Relaxed surfaces of Si2O7 (R-3m)

Miller indices refer to the conventional cell with roughly a = 5.5 Å, c = 16.7 Å. A slab's termination, or an adsorbate's site, needn't be the most stable one. Unless it was free, the lattice is the bulk crystal's, which may come from another functional.

A (0001) slab (42 O and 12 Si atoms), relaxed in r2SCAN with the first 26 atoms held:
54
Lattice="5.744 0 0 0 9.9489 0 0 0 30.0878" pbc="T T F"
Si 0 3.316 11.915
Si 2.872 8.291 11.915
O 1.387 2.516 12.316
O 4.357 2.516 12.316
O 0 4.917 12.316
O 1.485 7.49 12.316
O 4.259 7.49 12.316
O 2.872 9.892 12.316
O 2.872 0.057 13.78
O 1.485 2.459 13.78
O 4.259 2.459 13.78
O 0 5.032 13.78
O 1.387 7.433 13.78
O 4.357 7.433 13.78
Si 2.872 1.658 14.181
Si 0 6.633 14.181
O 2.872 1.658 15.776
O 0 6.633 15.776
Si 2.872 1.658 17.371
Si 0 6.633 17.371
O 1.485 0.858 17.772
O 4.259 0.858 17.772
O 2.872 3.259 17.772
O 1.387 5.832 17.772
O 4.357 5.832 17.772
O 0 8.234 17.772
O 2.997 8.952 6.66
O 0.614 0.912 6.936
O 2.726 0.567 7.266
O 5.474 3.091 7.696
O 2.846 8.171 7.709
O 0.189 1.318 7.957
O 2.678 0.416 8.552
Si 5.163 3.982 8.98
O 4.406 5.301 9.007
Si 3.655 8.913 9.045
O 5.148 9.241 9.018
O 0.006 3.272 10.311
O 2.86 8.333 10.314
O 4.004 6.145 19.148
O 4.238 0.477 19.195
O 1.2 1.122 19.203
O 3.222 3.488 19.19
O 1.316 5.488 19.198
O 0.405 8.424 19.161
Si 0.026 0.043 19.609
Si 2.857 5.053 19.643
O 2.889 5.248 21.223
O 0.033 9.598 21.187
Si 0.055 7.98 21.427
O 4.37 7.376 21.634
O 1.493 7.402 21.652
Si 2.924 6.577 22.223
O 2.94 6.453 23.738
